Relaxed point defects in Zn4TeSe3 (R3m)

Each is one defect in a periodic cell, named by the atoms that it adds and removes. Nearby atoms may have rearranged, and its site needn't be the most stable one. Unless it was free, the lattice is the bulk crystal's, which may come from another functional.

Fe in place of one Zn atom (FeSe21Te7Zn27, atomic moments summing to 3.7 μB), loosely relaxed in HSE06:
56
Lattice="-10.1742 -3.5244 0 -8.1393 7.0489 0 -2.0348 -1.1748 -13.2811" pbc="T T T"
Zn -14.24 -1.184 -13.272
Zn -10.17 -1.176 -13.278
Zn -6.108 -1.161 -13.278
Zn -12.195 2.371 -13.277
Zn -8.144 2.366 -13.275
Fe -12.196 -4.671 -13.209
Se -14.247 -1.182 -10.841
Se -10.178 -1.185 -10.845
Se -6.109 -1.179 -10.844
Se -16.278 2.342 -10.845
Se -12.211 2.343 -10.844
Se -8.143 2.347 -10.842
Se -10.184 5.862 -10.767
Zn -10.161 -3.522 -10.072
Zn -16.28 0.001 -10.083
Zn -12.209 -0.002 -10.087
Zn -8.142 0.001 -10.089
Zn -4.086 0.007 -10.063
Zn -14.244 3.526 -10.086
Zn -10.177 3.507 -10.06
Se -10.174 -3.527 -7.626
Se -12.213 -0.002 -7.639
Se -8.14 -0.003 -7.64
Se -4.079 0 -7.619
Se -14.245 3.521 -7.637
Se -10.178 3.517 -7.616
Se -6.105 3.519 -7.636
Zn -12.211 -2.344 -6.878
Zn -8.136 -2.345 -6.876
Zn -14.244 1.179 -6.876
Zn -10.173 1.17 -6.874
Zn -6.11 1.18 -6.862
Zn -12.211 4.702 -6.866
Zn -8.135 4.701 -6.873
Se -12.216 -2.349 -4.427
Se -8.136 -2.348 -4.425
Se -14.24 1.174 -4.423
Se -10.175 1.182 -4.424
Se -6.107 1.176 -4.412
Se -12.212 4.699 -4.415
Se -8.145 4.7 -4.423
Zn -10.174 -1.163 -3.677
Zn -16.275 2.353 -3.664
Zn -10.177 5.883 -3.652
Zn -6.104 -1.168 -3.638
Zn -12.208 2.355 -3.641
Zn -8.139 2.359 -3.643
Zn -4.069 2.358 -3.647
Te -10.172 -1.163 -1.056
Te -6.099 -1.188 -1.015
Te -12.186 2.336 -1.016
Te -8.138 2.342 -1.021
Te -16.275 2.358 -1.041
Te -4.079 2.362 -1.023
Te -10.175 5.893 -1.024
Zn -14.225 3.507 0.001

Fe in place of one Zn atom (FeSe21Te7Zn27, charge -1, atomic moments summing to 2.8 μB), relaxed in HSE06:
56
Lattice="-10.1742 -3.5244 0 -8.1393 7.0489 0 -2.0348 -1.1748 -13.2811" pbc="T T T"
Fe -12.206 -4.684 -13.243
Se -14.249 -1.182 -10.856
Se -10.175 -1.185 -10.851
Se -6.1 -1.175 -10.851
Se -16.283 2.35 -10.853
Se -12.203 2.347 -10.852
Se -8.143 2.346 -10.853
Se -10.174 5.873 -10.823
Zn -10.201 -3.54 -10.085
Zn -16.279 0.003 -10.101
Zn -12.209 0 -10.106
Zn -8.138 0.001 -10.103
Zn -4.039 -0.011 -10.089
Zn -14.242 3.526 -10.105
Zn -10.17 3.561 -10.091
Se -10.166 -3.522 -7.625
Se -12.209 -0.008 -7.648
Se -8.139 -0.006 -7.644
Se -4.08 0.005 -7.628
Se -14.244 3.522 -7.646
Se -10.174 3.517 -7.631
Se -6.11 3.524 -7.643
Zn -12.207 -2.352 -6.858
Zn -8.134 -2.347 -6.85
Zn -14.241 1.176 -6.879
Zn -10.174 1.175 -6.874
Zn -6.109 1.182 -6.862
Zn -12.206 4.705 -6.872
Zn -8.141 4.708 -6.854
Se -12.203 -2.356 -4.414
Se -8.147 -2.354 -4.406
Se -14.239 1.167 -4.43
Se -10.172 1.182 -4.427
Se -6.109 1.177 -4.412
Se -12.219 4.701 -4.424
Se -8.139 4.71 -4.41
Zn -6.113 -1.174 -3.63
Zn -10.174 -1.15 -3.591
Zn -16.26 2.345 -3.583
Zn -12.209 2.355 -3.643
Zn -8.142 2.369 -3.631
Zn -4.056 2.351 -3.636
Zn -10.188 5.871 -3.582
Te -10.184 -1.199 -1.011
Te -6.119 -1.176 -1.012
Te -4.068 2.334 -1.018
Te -16.308 2.364 -1.002
Te -12.204 2.354 -1.023
Te -8.13 2.35 -1.013
Te -10.142 5.889 -0.999
Zn -12.192 0 -0.02
Zn -8.175 -0.004 -0.015
Zn -4.053 -0.024 -0.016
Zn -14.259 3.51 -0.019
Zn -10.167 3.551 -0.017
Zn -6.086 3.554 -0.018

Fe in place of one Zn atom (FeSe21Te7Zn27, charge +2, atomic moments summing to 3.7 μB), relaxed in HSE06:
56
Lattice="-10.1742 -3.5244 0 -8.1393 7.0489 0 -2.0348 -1.1748 -13.2811" pbc="T T T"
Zn -14.263 -1.206 -13.206
Zn -10.139 -1.208 -13.222
Zn -6.123 -1.158 -13.219
Zn -16.272 2.312 -13.222
Zn -12.203 2.33 -13.215
Zn -8.184 2.301 -13.212
Fe -10.172 5.873 -13.21
Se -14.237 -1.174 -10.814
Se -10.174 -1.172 -10.825
Se -6.104 -1.175 -10.822
Se -16.275 2.341 -10.825
Se -12.21 2.355 -10.82
Se -8.137 2.351 -10.819
Se -10.169 5.88 -10.823
Zn -10.14 -3.505 -10.052
Zn -16.274 0.002 -10.052
Zn -12.204 0.008 -10.055
Zn -8.139 0.004 -10.055
Zn -14.245 3.528 -10.054
Zn -4.093 0.016 -10.048
Zn -10.172 3.502 -10.049
Se -10.178 -3.526 -7.621
Se -12.211 0.005 -7.62
Se -8.14 0 -7.621
Se -4.068 -0.006 -7.618
Se -14.246 3.525 -7.619
Se -10.176 3.526 -7.619
Se -6.102 3.52 -7.619
Zn -12.21 -2.338 -6.894
Zn -8.139 -2.343 -6.89
Zn -14.245 1.183 -6.881
Zn -10.173 1.179 -6.887
Zn -6.102 1.177 -6.884
Zn -12.21 4.701 -6.877
Zn -8.134 4.701 -6.893
Se -12.221 -2.338 -4.427
Se -8.135 -2.341 -4.422
Se -14.248 1.185 -4.414
Se -10.179 1.174 -4.42
Se -6.103 1.175 -4.422
Se -12.205 4.7 -4.411
Se -8.144 4.696 -4.426
Zn -10.176 -1.172 -3.75
Zn -6.095 -1.16 -3.7
Zn -8.136 2.35 -3.716
Zn -16.288 2.365 -3.749
Zn -12.207 2.357 -3.697
Zn -4.081 2.368 -3.705
Zn -10.168 5.894 -3.747
Te -8.157 2.335 -1.052
Te -10.168 -1.19 -1.038
Te -6.074 -1.194 -1.04
Te -12.186 2.342 -1.035
Te -16.319 2.368 -1.045
Te -4.085 2.387 -1.042
Te -10.139 5.922 -1.045

Co in place of one Zn atom (CoSe21Te7Zn27, charge +1, atomic moments summing to 1.9 μB), relaxed in r2SCAN+rVV10:
56
Lattice="-10.1742 -3.5244 0 -8.1393 7.0489 0 -2.0348 -1.1748 -13.2811" pbc="T T T"
Co -12.205 -4.681 -13.267
Zn -16.272 2.306 -13.254
Zn -14.23 -1.22 -13.235
Zn -10.159 -1.214 -13.249
Zn -6.115 -1.154 -13.244
Zn -8.186 2.348 -13.233
Zn -12.202 2.372 -13.236
Se -10.175 5.872 -10.888
Se -14.24 -1.184 -10.831
Se -10.175 -1.185 -10.839
Se -6.109 -1.172 -10.835
Se -16.278 2.343 -10.841
Se -12.209 2.351 -10.831
Se -8.147 2.354 -10.829
Zn -10.185 -3.537 -10.076
Zn -16.276 0.004 -10.07
Zn -12.204 0 -10.073
Zn -8.146 0.004 -10.068
Zn -4.061 -0.008 -10.074
Zn -14.247 3.529 -10.069
Zn -10.18 3.542 -10.068
Se -10.177 -3.529 -7.635
Se -12.214 0 -7.631
Se -8.139 -0.002 -7.63
Se -4.063 -0.01 -7.634
Se -14.241 3.527 -7.626
Se -10.172 3.529 -7.628
Se -6.104 3.52 -7.627
Zn -12.207 -2.342 -6.881
Zn -8.139 -2.348 -6.887
Zn -14.248 1.185 -6.873
Zn -10.174 1.178 -6.89
Zn -6.095 1.173 -6.884
Zn -12.204 4.701 -6.858
Zn -8.132 4.704 -6.866
Se -12.22 -2.346 -4.419
Se -8.134 -2.346 -4.427
Se -14.248 1.186 -4.415
Se -10.176 1.174 -4.431
Se -6.105 1.175 -4.425
Se -12.205 4.696 -4.406
Se -8.142 4.704 -4.408
Zn -10.173 -1.169 -3.712
Zn -6.097 -1.163 -3.664
Zn -16.278 2.368 -3.668
Zn -12.202 2.354 -3.664
Zn -8.139 2.353 -3.678
Zn -4.078 2.368 -3.669
Zn -10.176 5.888 -3.659
Te -10.164 -1.226 -1.04
Te -6.086 -1.193 -1.023
Te -12.169 2.328 -1.018
Te -8.161 2.337 -1.03
Te -16.335 2.388 -1.015
Te -4.089 2.387 -1.023
Te -10.128 5.939 -1.009

Co in place of one Zn atom (CoSe21Te7Zn27, charge +3, atomic moments summing to 1.9 μB), loosely relaxed in r2SCAN+rVV10:
56
Lattice="-10.1742 -3.5244 0 -8.1393 7.0489 0 -2.0348 -1.1748 -13.2811" pbc="T T T"
Zn -14.254 -1.188 -13.192
Zn -10.128 -1.245 -13.19
Zn -6.101 -1.146 -13.187
Zn -16.308 2.318 -13.186
Zn -12.219 2.339 -13.196
Zn -8.203 2.252 -13.194
Co -20.324 2.354 -13.232
Se -10.169 5.878 -10.911
Se -14.237 -1.166 -10.812
Se -10.179 -1.174 -10.812
Se -6.097 -1.169 -10.81
Se -16.283 2.341 -10.808
Se -12.206 2.363 -10.815
Se -8.141 2.35 -10.82
Zn -10.167 3.517 -10.052
Zn -10.15 -3.507 -10.047
Zn -16.281 -0.006 -10.034
Zn -12.206 0.016 -10.037
Zn -8.144 0.007 -10.043
Zn -4.072 0.02 -10.05
Zn -14.242 3.53 -10.038
Se -10.188 -3.53 -7.626
Se -12.216 0.012 -7.613
Se -8.144 -0.001 -7.62
Se -4.058 -0.015 -7.627
Se -14.246 3.532 -7.608
Se -10.18 3.532 -7.631
Se -6.103 3.522 -7.61
Zn -12.212 -2.332 -6.906
Zn -8.148 -2.344 -6.902
Zn -14.25 1.193 -6.882
Zn -10.176 1.182 -6.899
Zn -6.096 1.172 -6.906
Zn -12.204 4.702 -6.87
Zn -8.14 4.698 -6.905
Se -12.213 -2.333 -4.438
Se -8.139 -2.345 -4.427
Se -14.25 1.19 -4.409
Se -10.182 1.167 -4.43
Se -6.108 1.172 -4.442
Se -12.181 4.71 -4.395
Se -8.133 4.681 -4.44
Zn -16.29 2.363 -3.753
Zn -10.135 5.905 -3.754
Zn -10.174 -1.167 -3.735
Zn -6.092 -1.162 -3.728
Zn -8.145 2.336 -3.725
Zn -12.201 2.361 -3.712
Zn -4.083 2.361 -3.73
Te -6.044 -1.177 -1.056
Te -8.181 2.29 -1.051
Te -4.084 2.401 -1.055
Te -10.176 -1.24 -1.019
Te -16.364 2.354 -1.03
Te -12.222 2.378 -1.042
Te -10.083 5.956 -1.018

Co in place of one Zn atom (CoSe21Te7Zn27, charge -1, atomic moments summing to 1.9 μB), relaxed in r2SCAN+rVV10:
56
Lattice="-10.1742 -3.5244 0 -8.1393 7.0489 0 -2.0348 -1.1748 -13.2811" pbc="T T T"
Co -2.027 -1.148 -13.096
Se -14.249 -1.178 -10.87
Se -10.176 -1.186 -10.868
Se -6.11 -1.179 -10.867
Se -16.285 2.348 -10.871
Se -12.212 2.341 -10.869
Se -8.142 2.343 -10.869
Se -10.183 5.864 -10.748
Zn -10.184 -3.53 -10.078
Zn -16.282 0.009 -10.098
Zn -12.208 -0.004 -10.1
Zn -8.145 0 -10.097
Zn -4.073 0.004 -10.081
Zn -14.247 3.522 -10.101
Zn -10.175 3.521 -10.082
Se -10.164 -3.52 -7.624
Se -12.207 -0.008 -7.647
Se -8.139 -0.005 -7.641
Se -4.082 0.007 -7.625
Se -14.243 3.522 -7.648
Se -10.171 3.512 -7.627
Se -6.111 3.524 -7.645
Zn -12.206 -2.346 -6.851
Zn -14.242 1.176 -6.881
Zn -10.172 1.171 -6.858
Zn -6.111 1.186 -6.851
Zn -12.206 4.703 -6.867
Zn -8.13 -2.348 -6.845
Zn -8.138 4.71 -6.847
Se -12.198 -2.353 -4.414
Se -8.143 -2.352 -4.412
Se -14.241 1.171 -4.439
Se -10.175 1.179 -4.424
Se -6.107 1.179 -4.412
Se -12.214 4.697 -4.428
Se -8.137 4.71 -4.411
Zn -10.169 -1.152 -3.589
Zn -6.11 -1.176 -3.644
Zn -16.26 2.351 -3.587
Zn -12.213 2.353 -3.647
Zn -8.142 2.37 -3.642
Zn -4.051 2.355 -3.646
Zn -10.183 5.875 -3.586
Te -10.173 -1.291 -1.006
Te -6.098 -1.181 -1.019
Te -12.201 2.347 -1.022
Te -8.145 2.344 -1.018
Te -16.395 2.404 -0.999
Te -4.07 2.355 -1.022
Te -10.061 5.945 -0.996
Zn -12.151 -0.019 -0.041
Zn -8.177 -0.026 -0.043
Zn -4.023 -0.017 -0.042
Zn -14.289 3.483 -0.047
Zn -10.176 3.593 -0.042
Zn -6.107 3.575 -0.042

Co in place of one Zn atom (CoSe21Te7Zn27, charge -3, atomic moments summing to 1.8 μB), relaxed in r2SCAN+rVV10:
56
Lattice="-10.1742 -3.5244 0 -8.1393 7.0489 0 -2.0348 -1.1748 -13.2811" pbc="T T T"
Zn -12.207 2.408 -13.275
Co -10.296 5.809 -13.147
Se -14.242 -1.165 -10.879
Se -10.155 -1.169 -10.872
Se -6.091 -1.16 -10.853
Se -16.282 2.362 -10.869
Se -8.148 2.358 -10.859
Se -12.21 2.367 -10.838
Se -10.134 5.905 -10.836
Zn -10.17 -3.506 -10.07
Zn -16.279 0.017 -10.102
Zn -12.197 0.007 -10.112
Zn -8.134 0.015 -10.093
Zn -4.02 0.005 -10.108
Zn -14.253 3.538 -10.102
Zn -10.172 3.588 -10.087
Se -12.202 -0.004 -7.652
Se -10.151 -3.51 -7.615
Se -8.124 -0.006 -7.637
Se -4.054 0.003 -7.647
Se -14.251 3.516 -7.645
Se -10.167 3.525 -7.63
Se -6.112 3.525 -7.643
Zn -14.245 1.165 -6.864
Zn -10.167 1.175 -6.863
Zn -6.087 1.18 -6.86
Zn -12.21 4.703 -6.899
Zn -12.196 -2.337 -6.845
Zn -8.12 -2.339 -6.83
Zn -8.134 4.718 -6.838
Se -12.244 4.674 -4.457
Se -12.181 -2.359 -4.403
Se -8.141 -2.368 -4.392
Se -14.253 1.158 -4.417
Se -10.165 1.16 -4.42
Se -6.095 1.164 -4.416
Se -8.154 4.707 -4.395
Zn -6.112 -1.182 -3.653
Zn -12.209 2.33 -3.665
Zn -4.043 2.336 -3.66
Zn -8.138 2.36 -3.652
Zn -10.159 -1.159 -3.551
Zn -16.272 2.331 -3.561
Zn -10.225 5.855 -3.637
Te -10.168 -1.332 -0.962
Te -6.108 -1.183 -1.016
Te -16.411 2.422 -0.966
Te -12.19 2.351 -1.025
Te -8.145 2.355 -1.008
Te -4.072 2.358 -1.02
Te -10.144 5.903 -1.047
Zn -12.148 -0.016 -0.045
Zn -8.189 -0.019 -0.04
Zn -4.049 -0.002 -0.011
Zn -14.282 3.479 -0.042
Zn -6.101 3.587 -0.022

Co in place of one Zn atom (CoSe21Te7Zn27, charge -2, atomic moments summing to 1.2 μB), loosely relaxed in r2SCAN+rVV10:
56
Lattice="-10.1742 -3.5244 0 -8.1393 7.0489 0 -2.0348 -1.1748 -13.2811" pbc="T T T"
Co -10.282 5.816 -13.129
Se -14.236 -1.169 -10.872
Se -10.16 -1.171 -10.866
Se -6.097 -1.167 -10.852
Se -8.133 2.349 -10.867
Se -16.283 2.352 -10.868
Se -12.202 2.361 -10.853
Se -10.145 5.894 -10.805
Zn -10.169 -3.511 -10.068
Zn -16.272 0.011 -10.095
Zn -12.196 0.01 -10.103
Zn -8.138 0.011 -10.089
Zn -4.036 0.002 -10.087
Zn -14.25 3.525 -10.108
Zn -10.158 3.567 -10.083
Se -14.251 3.522 -7.651
Se -10.156 -3.511 -7.616
Se -12.198 -0.001 -7.647
Se -8.128 -0.004 -7.635
Se -4.061 0.007 -7.633
Se -10.164 3.525 -7.629
Se -6.104 3.526 -7.64
Zn -14.237 1.177 -6.871
Zn -10.165 1.181 -6.859
Zn -6.094 1.184 -6.856
Zn -12.209 4.703 -6.898
Zn -12.195 -2.337 -6.845
Zn -8.124 -2.341 -6.833
Zn -8.131 4.717 -6.84
Se -12.248 4.681 -4.457
Se -12.194 -2.352 -4.407
Se -8.149 -2.359 -4.398
Se -14.246 1.165 -4.426
Se -10.164 1.166 -4.42
Se -6.098 1.173 -4.415
Se -8.152 4.712 -4.401
Zn -12.205 2.34 -3.658
Zn -4.048 2.348 -3.654
Zn -8.137 2.369 -3.651
Zn -10.166 -1.158 -3.551
Zn -6.123 -1.174 -3.646
Zn -16.268 2.342 -3.57
Zn -10.227 5.86 -3.64
Te -10.135 5.911 -1.053
Te -10.173 -1.327 -0.971
Te -6.107 -1.185 -1.015
Te -12.197 2.346 -1.025
Te -8.142 2.342 -1.017
Te -16.413 2.412 -0.981
Te -4.068 2.354 -1.023
Zn -12.148 -0.017 -0.043
Zn -8.185 -0.027 -0.04
Zn -4.047 -0.005 -0.017
Zn -14.288 3.476 -0.043
Zn -10.168 3.58 -0.017
Zn -6.101 3.58 -0.038

Co in place of one Zn atom (CoSe21Te7Zn27, atomic moments summing to 2.7 μB), loosely relaxed in r2SCAN+rVV10:
56
Lattice="-10.1742 -3.5244 0 -8.1393 7.0489 0 -2.0348 -1.1748 -13.2811" pbc="T T T"
Zn -14.242 -1.177 -13.274
Zn -10.156 -1.184 -13.273
Zn -6.115 -1.162 -13.271
Zn -16.271 2.332 -13.274
Zn -8.159 2.342 -13.27
Zn -12.205 2.355 -13.269
Se -10.175 5.869 -10.884
Se -14.244 -1.179 -10.845
Se -10.174 -1.181 -10.843
Se -6.103 -1.174 -10.842
Se -16.281 2.345 -10.844
Se -12.209 2.346 -10.841
Se -8.143 2.345 -10.843
Zn -10.187 -3.533 -10.08
Zn -16.279 0.004 -10.081
Zn -12.207 0 -10.08
Zn -8.14 0.001 -10.082
Zn -4.054 -0.003 -10.076
Zn -14.245 3.528 -10.082
Zn -10.173 3.538 -10.075
Se -10.179 -3.528 -7.632
Se -12.213 0.005 -7.632
Se -8.138 -0.004 -7.635
Se -4.063 -0.008 -7.627
Se -14.247 3.526 -7.632
Se -10.173 3.528 -7.628
Se -6.104 3.521 -7.632
Zn -12.206 -2.338 -6.868
Zn -8.143 -2.348 -6.868
Zn -14.249 1.185 -6.864
Zn -10.171 1.176 -6.877
Zn -6.1 1.176 -6.869
Zn -12.208 4.699 -6.853
Zn -8.132 4.704 -6.862
Se -12.212 -2.346 -4.421
Se -8.139 -2.344 -4.421
Se -14.246 1.179 -4.415
Se -10.176 1.179 -4.428
Se -6.105 1.175 -4.422
Se -12.206 4.7 -4.407
Se -8.14 4.7 -4.416
Zn -10.174 -1.159 -3.657
Zn -6.101 -1.169 -3.645
Zn -16.276 2.362 -3.645
Zn -12.208 2.354 -3.645
Zn -8.14 2.356 -3.648
Zn -4.069 2.359 -3.648
Zn -10.174 5.885 -3.631
Te -10.169 -1.181 -1.019
Te -6.093 -1.193 -1.021
Te -12.199 2.345 -1.022
Te -8.149 2.33 -1.024
Te -16.295 2.351 -1.009
Te -4.085 2.362 -1.021
Te -10.166 5.89 -0.999
Co -10.167 -3.507 -0.008

Co in place of one Zn atom (CoSe21Te7Zn27, charge +2, atomic moments summing to 2.7 μB), loosely relaxed in r2SCAN+rVV10:
56
Lattice="-10.1742 -3.5244 0 -8.1393 7.0489 0 -2.0348 -1.1748 -13.2811" pbc="T T T"
Co -10.159 5.858 -13.256
Zn -14.249 -1.225 -13.199
Zn -10.134 -1.204 -13.221
Zn -6.127 -1.156 -13.214
Zn -16.246 2.3 -13.213
Zn -12.217 2.349 -13.207
Zn -8.192 2.297 -13.193
Se -10.19 5.873 -10.898
Se -14.236 -1.175 -10.812
Se -10.17 -1.178 -10.827
Se -6.106 -1.173 -10.824
Se -16.27 2.344 -10.82
Se -12.205 2.359 -10.818
Se -8.138 2.355 -10.811
Zn -10.169 -3.526 -10.069
Zn -12.199 0.007 -10.057
Zn -8.144 0.004 -10.052
Zn -4.075 0.006 -10.053
Zn -10.172 3.526 -10.053
Zn -16.273 0.003 -10.046
Zn -14.239 3.53 -10.047
Se -10.188 -3.531 -7.637
Se -12.215 0.008 -7.624
Se -8.142 0 -7.623
Se -4.059 -0.016 -7.624
Se -14.246 3.528 -7.615
Se -10.175 3.533 -7.624
Se -6.104 3.523 -7.616
Zn -12.211 -2.335 -6.897
Zn -8.147 -2.347 -6.903
Zn -14.249 1.187 -6.878
Zn -10.175 1.179 -6.893
Zn -6.095 1.172 -6.899
Zn -12.208 4.698 -6.864
Zn -8.135 4.704 -6.887
Se -12.22 -2.338 -4.432
Se -8.138 -2.341 -4.437
Se -14.246 1.19 -4.414
Se -10.179 1.173 -4.428
Se -6.109 1.174 -4.44
Se -12.202 4.699 -4.403
Se -8.144 4.698 -4.422
Zn -10.176 -1.167 -3.73
Zn -6.097 -1.16 -3.704
Zn -16.283 2.368 -3.734
Zn -12.203 2.356 -3.684
Zn -8.141 2.351 -3.711
Zn -4.084 2.368 -3.712
Zn -10.17 5.896 -3.719
Te -10.144 -1.217 -1.022
Te -6.084 -1.197 -1.041
Te -12.176 2.327 -1.028
Te -8.165 2.349 -1.045
Te -16.308 2.394 -1.029
Te -4.105 2.402 -1.041
Te -10.15 5.927 -1.016

Co in place of one Zn atom (CoSe21Te7Zn27, charge +1, atomic moments summing to 2 μB), relaxed in HSE06:
56
Lattice="-10.1742 -3.5244 0 -8.1393 7.0489 0 -2.0348 -1.1748 -13.2811" pbc="T T T"
Co -12.205 -4.69 -13.245
Zn -14.244 -1.212 -13.238
Zn -10.168 -1.21 -13.245
Zn -6.114 -1.168 -13.243
Zn -16.27 2.308 -13.248
Zn -8.177 2.34 -13.237
Zn -12.2 2.361 -13.24
Se -14.241 -1.182 -10.829
Se -10.175 -1.181 -10.834
Se -6.107 -1.173 -10.831
Se -16.276 2.342 -10.835
Se -12.208 2.351 -10.83
Se -8.145 2.351 -10.829
Se -10.173 5.875 -10.847
Zn -10.175 -3.53 -10.071
Zn -16.277 0.001 -10.068
Zn -12.206 0.003 -10.073
Zn -8.142 0.004 -10.069
Zn -4.065 -0.003 -10.068
Zn -14.244 3.529 -10.07
Zn -10.177 3.536 -10.066
Se -10.175 -3.527 -7.629
Se -12.211 -0.001 -7.629
Se -8.141 -0.001 -7.627
Se -4.07 -0.005 -7.626
Se -14.242 3.525 -7.626
Se -10.174 3.526 -7.624
Se -6.105 3.522 -7.624
Zn -12.209 -2.345 -6.882
Zn -8.137 -2.346 -6.884
Zn -14.243 1.182 -6.877
Zn -10.174 1.18 -6.885
Zn -6.101 1.177 -6.879
Zn -12.205 4.703 -6.868
Zn -8.136 4.704 -6.874
Se -12.216 -2.344 -4.42
Se -8.136 -2.345 -4.423
Se -14.247 1.183 -4.416
Se -10.175 1.176 -4.423
Se -6.105 1.176 -4.418
Se -12.206 4.701 -4.409
Se -8.143 4.703 -4.413
Zn -10.173 -1.169 -3.712
Zn -6.1 -1.163 -3.673
Zn -16.281 2.364 -3.685
Zn -12.206 2.357 -3.677
Zn -8.137 2.357 -3.687
Zn -4.073 2.365 -3.68
Zn -10.173 5.89 -3.673
Te -10.171 -1.198 -1.043
Te -6.091 -1.19 -1.025
Te -12.175 2.338 -1.025
Te -8.153 2.339 -1.035
Te -16.31 2.375 -1.028
Te -4.087 2.378 -1.028
Te -10.146 5.921 -1.019

Co in place of one Zn atom (CoSe21Te7Zn27, atomic moments summing to 2.7 μB), relaxed in HSE06:
56
Lattice="-10.1742 -3.5244 0 -8.1393 7.0489 0 -2.0348 -1.1748 -13.2811" pbc="T T T"
Co -12.201 -4.683 -13.27
Zn -14.238 -1.182 -13.276
Zn -10.176 -1.189 -13.276
Zn -6.101 -1.165 -13.276
Zn -16.279 2.337 -13.277
Zn -12.198 2.365 -13.275
Zn -8.153 2.355 -13.277
Se -10.173 5.872 -10.853
Se -14.245 -1.181 -10.844
Se -10.177 -1.183 -10.844
Se -6.104 -1.177 -10.843
Se -16.28 2.343 -10.844
Se -12.208 2.348 -10.843
Se -8.142 2.346 -10.845
Zn -10.178 -3.529 -10.082
Zn -16.278 0 -10.084
Zn -12.209 0.001 -10.086
Zn -8.14 0.001 -10.086
Zn -4.061 -0.002 -10.083
Zn -14.244 3.527 -10.085
Zn -10.173 3.534 -10.083
Se -10.174 -3.526 -7.632
Se -12.211 -0.001 -7.635
Se -8.14 -0.003 -7.636
Se -4.072 -0.002 -7.633
Se -14.243 3.524 -7.633
Se -10.176 3.524 -7.633
Se -6.105 3.523 -7.633
Zn -12.208 -2.345 -6.871
Zn -8.137 -2.346 -6.869
Zn -14.243 1.181 -6.869
Zn -10.173 1.179 -6.876
Zn -6.104 1.178 -6.869
Zn -12.206 4.705 -6.863
Zn -8.138 4.703 -6.867
Se -12.212 -2.348 -4.419
Se -8.14 -2.349 -4.415
Se -14.246 1.178 -4.414
Se -10.176 1.179 -4.42
Se -6.104 1.175 -4.415
Se -12.207 4.703 -4.409
Se -8.143 4.703 -4.414
Zn -10.174 -1.164 -3.653
Zn -6.104 -1.168 -3.639
Zn -16.279 2.356 -3.638
Zn -12.208 2.357 -3.641
Zn -8.138 2.357 -3.648
Zn -4.068 2.358 -3.644
Zn -10.173 5.885 -3.628
Te -10.178 -1.198 -1.025
Te -6.098 -1.187 -1.015
Te -12.197 2.345 -1.014
Te -8.147 2.332 -1.021
Te -16.306 2.359 -1.014
Te -4.08 2.357 -1.019
Te -10.15 5.896 -1.004

Co in place of one Zn atom (CoSe21Te7Zn27, charge -1, atomic moments summing to 1.9 μB), relaxed in HSE06:
56
Lattice="-10.1742 -3.5244 0 -8.1393 7.0489 0 -2.0348 -1.1748 -13.2811" pbc="T T T"
Co -2.025 -1.15 -13.082
Se -14.252 -1.179 -10.859
Se -10.176 -1.187 -10.858
Se -6.106 -1.177 -10.859
Se -16.281 2.349 -10.862
Se -12.21 2.342 -10.861
Se -8.145 2.343 -10.86
Se -10.18 5.865 -10.723
Zn -10.177 -3.528 -10.084
Zn -16.284 0.006 -10.112
Zn -12.21 -0.005 -10.115
Zn -8.141 -0.001 -10.113
Zn -4.073 0.005 -10.087
Zn -14.243 3.526 -10.111
Zn -10.176 3.519 -10.085
Se -12.213 -0.005 -7.66
Se -8.137 -0.004 -7.656
Se -14.242 3.52 -7.655
Se -6.106 3.522 -7.658
Se -10.163 -3.52 -7.627
Se -4.085 0.01 -7.63
Se -10.174 3.507 -7.627
Zn -12.208 -2.347 -6.87
Zn -8.129 -2.345 -6.861
Zn -14.243 1.177 -6.883
Zn -10.173 1.167 -6.87
Zn -6.112 1.185 -6.865
Zn -12.204 4.707 -6.882
Zn -8.138 4.706 -6.869
Se -12.203 -2.355 -4.427
Se -8.142 -2.353 -4.42
Se -14.244 1.172 -4.431
Se -10.172 1.176 -4.424
Se -6.109 1.179 -4.416
Se -12.209 4.706 -4.431
Se -8.142 4.71 -4.426
Zn -10.171 -1.158 -3.585
Zn -6.11 -1.175 -3.632
Zn -16.267 2.349 -3.579
Zn -12.209 2.358 -3.648
Zn -8.142 2.372 -3.63
Zn -4.054 2.352 -3.638
Zn -10.181 5.877 -3.573
Te -10.176 -1.274 -1.004
Te -6.095 -1.185 -1.01
Te -12.206 2.346 -1.026
Te -8.145 2.337 -1.01
Te -16.375 2.398 -0.997
Te -4.07 2.362 -1.018
Te -10.078 5.937 -0.985
Zn -12.156 -0.013 -0.029
Zn -8.179 -0.025 -0.027
Zn -4.026 -0.016 -0.029
Zn -14.285 3.484 -0.033
Zn -10.177 3.586 -0.031
Zn -6.101 3.576 -0.03
